Relaxed structures: Pm-3m CoAl(110) on Fm-3m TiN(100)

5 cells of CoAl(110) on 6 of TiN(100), with [1-1-2] along [01-3]; the film is strained by +0.8% and −5.0% in the plane and +1.3% along its normal. The learned potential PET-MAD placed the film on the substrate, for up to three pairs of terminations. DFT then relaxed up to 6 Å on each side of the interface, with the rest of the substrate held and the rest of the film rigid, and the same atoms of each slab alone.

The interface (30 Al, 30 Co, 36 N and 36 Ti atoms), relaxed in r2SCAN+rVV10:
132
Lattice="2.9929 5.9858 0 -5.9858 5.9858 0 0 0 38.4" pbc="T T F"
N -2.991 2.993 7.665
N 0.001 2.993 7.665
N -5.984 5.985 7.665
N -2.991 5.985 7.665
N 0.001 5.985 7.665
N -2.991 8.978 7.665
Ti -1.496 4.487 7.848
Ti 1.496 4.487 7.848
Ti -4.489 7.48 7.848
Ti -1.496 7.48 7.848
Ti 1.496 7.48 7.848
Ti -1.496 10.473 7.848
Ti -0.002 2.991 9.849
N -1.497 4.488 9.829
N 1.496 4.488 9.829
Ti -2.995 5.984 9.849
Ti -0.002 5.984 9.849
Ti 2.991 5.984 9.849
N -4.49 7.481 9.829
N -1.497 7.48 9.829
N 1.496 7.481 9.829
Ti -2.995 8.977 9.849
Ti -0.002 8.977 9.849
N -1.497 10.473 9.829
Ti -1.499 4.489 11.929
Ti 1.494 4.489 11.929
Ti -4.492 7.482 11.929
Ti -1.499 7.482 11.929
Ti 1.494 7.482 11.929
Ti -1.499 10.475 11.929
N 0 2.992 11.958
N -2.993 5.984 11.958
N 0 5.984 11.958
N 2.992 5.984 11.958
N -2.993 8.977 11.958
N 0 8.977 11.958
N 1.491 4.49 14.034
Ti -0.001 5.985 14.041
N -4.49 7.484 14.045
N -1.494 7.481 14.034
N -1.498 10.472 14.044
Ti -2.996 2.997 14.084
Ti 0.001 2.987 14.084
N -1.496 4.489 14.055
Ti -5.981 5.984 14.076
Ti -3 5.986 14.076
N 1.494 7.482 14.054
Ti -2.994 8.978 14.066
Ti -4.485 7.502 16.146
Ti -1.503 10.456 16.145
N 0.003 0.008 16.174
N -2.99 2.992 16.19
N -0.005 2.994 16.191
Ti -1.457 4.508 16.168
Ti 1.461 4.538 16.159
N -2.997 5.978 16.173
N -0.001 5.985 16.2
Ti -1.462 7.432 16.159
Ti 1.456 7.463 16.167
N -2.993 8.978 16.166
Ti -3.03 3.035 18.224
Ti 0.034 2.951 18.225
N 1.505 4.537 18.23
Ti -5.955 5.972 18.225
Ti -3.023 6 18.223
N -1.504 7.432 18.23
Ti -2.992 8.979 18.215
N -4.466 7.52 18.317
N -1.521 10.438 18.322
N -1.453 1.508 18.38
N -1.541 4.478 18.38
Ti 0.001 5.985 18.637
Co -4.229 8.192 20.252
Co -1.752 9.745 20.267
Co -0.696 1.163 20.46
Al 1.996 4.702 20.514
Co -2.285 4.805 20.452
Al -1.991 7.257 20.512
Al -0.265 3.579 20.837
Al -4.484 5.978 20.755
Al 0.277 8.38 20.832
Co 0.004 5.981 20.857
Al -2.992 8.976 22.503
Al 0.615 1.792 22.601
Al -3.602 4.187 22.601
Co -1.494 2.99 22.743
Al -1.214 5.373 22.717
Co -3.266 6.591 22.66
Al 1.218 6.594 22.718
Co -2.715 11.36 22.659
Co 0.926 4.197 22.762
Co -0.923 7.771 22.757
Co -0.586 1.199 24.696
Al -0.288 3.592 24.723
Co -2.404 4.785 24.695
Al 2.106 4.787 24.72
Al -4.488 5.985 24.679
Co 0.001 5.986 24.743
Al -2.103 7.183 24.719
Co -4.18 8.379 24.663
Al 0.291 8.378 24.723
Co -1.803 9.577 24.662
Al 0.599 1.795 26.732
Co -1.495 2.993 26.717
Al -3.591 4.189 26.732
Co 0.899 4.19 26.717
Al -1.196 5.387 26.732
Co -3.291 6.584 26.717
Al 1.198 6.584 26.732
Co -0.897 7.782 26.717
Al -2.992 8.978 26.732
Co -2.692 11.373 26.717
Co -0.597 1.197 28.705
Al -0.298 3.591 28.739
Co -2.393 4.788 28.705
Al 2.097 4.788 28.739
Al -4.488 5.986 28.739
Co 0.002 5.986 28.705
Al -2.093 7.183 28.739
Co -4.188 8.38 28.705
Al 0.301 8.38 28.739
Co -1.794 9.577 28.705
Co -1.494 2.994 30.66
Co 0.9 4.191 30.66
Co -3.29 6.585 30.66
Co -0.896 7.782 30.66
Co -2.691 11.374 30.66
Al 0.601 1.798 30.844
Al -3.589 4.193 30.844
Al -1.195 5.39 30.844
Al 1.199 6.587 30.844
Al -2.991 8.981 30.844

The strained slab of Pm-3m CoAl(110) alone (30 Al and 30 Co atoms), relaxed in r2SCAN+rVV10:
60
Lattice="2.9929 5.9858 0 -5.9858 5.9858 0 0 0 24" pbc="T T F"
Al -0.295 3.59 6.817
Al 2.099 4.787 6.817
Al -4.486 5.984 6.817
Al -2.091 7.181 6.817
Al 0.303 8.379 6.817
Co -0.595 1.196 7.034
Co -2.39 4.787 7.034
Co 0.004 5.984 7.034
Co -4.186 8.379 7.034
Co -1.792 9.576 7.034
Al 0.602 1.794 8.959
Co -1.493 2.991 8.973
Al -3.588 4.188 8.959
Co 0.902 4.188 8.973
Al -1.193 5.386 8.959
Co -3.288 6.583 8.973
Al 1.201 6.583 8.959
Co -0.894 7.78 8.973
Al -2.989 8.977 8.959
Co -2.69 11.371 8.973
Co -0.595 1.195 10.989
Al -0.295 3.59 10.972
Co -2.39 4.787 10.989
Al 2.099 4.787 10.972
Al -4.485 5.984 10.972
Co 0.004 5.984 10.989
Al -2.091 7.181 10.972
Co -4.186 8.378 10.989
Al 0.303 8.378 10.972
Co -1.792 9.576 10.989
Al 0.602 1.794 13.01
Co -1.492 2.991 12.996
Al -3.588 4.188 13.01
Co 0.902 4.189 12.996
Al -1.193 5.385 13.01
Co -3.288 6.583 12.996
Al 1.201 6.582 13.01
Co -0.894 7.78 12.996
Al -2.989 8.977 13.01
Co -2.69 11.371 12.996
Co -0.594 1.196 14.984
Al -0.295 3.59 15.018
Co -2.39 4.787 14.984
Al 2.099 4.787 15.018
Al -4.485 5.984 15.018
Co 0.004 5.984 14.984
Al -2.091 7.181 15.018
Co -4.186 8.379 14.984
Al 0.304 8.378 15.018
Co -1.791 9.576 14.984
Co -1.491 2.992 16.939
Co 0.903 4.189 16.939
Co -3.287 6.584 16.939
Co -0.893 7.781 16.939
Co -2.689 11.372 16.939
Al 0.604 1.797 17.122
Al -3.586 4.191 17.122
Al -1.192 5.388 17.122
Al 1.202 6.586 17.122
Al -2.988 8.98 17.122
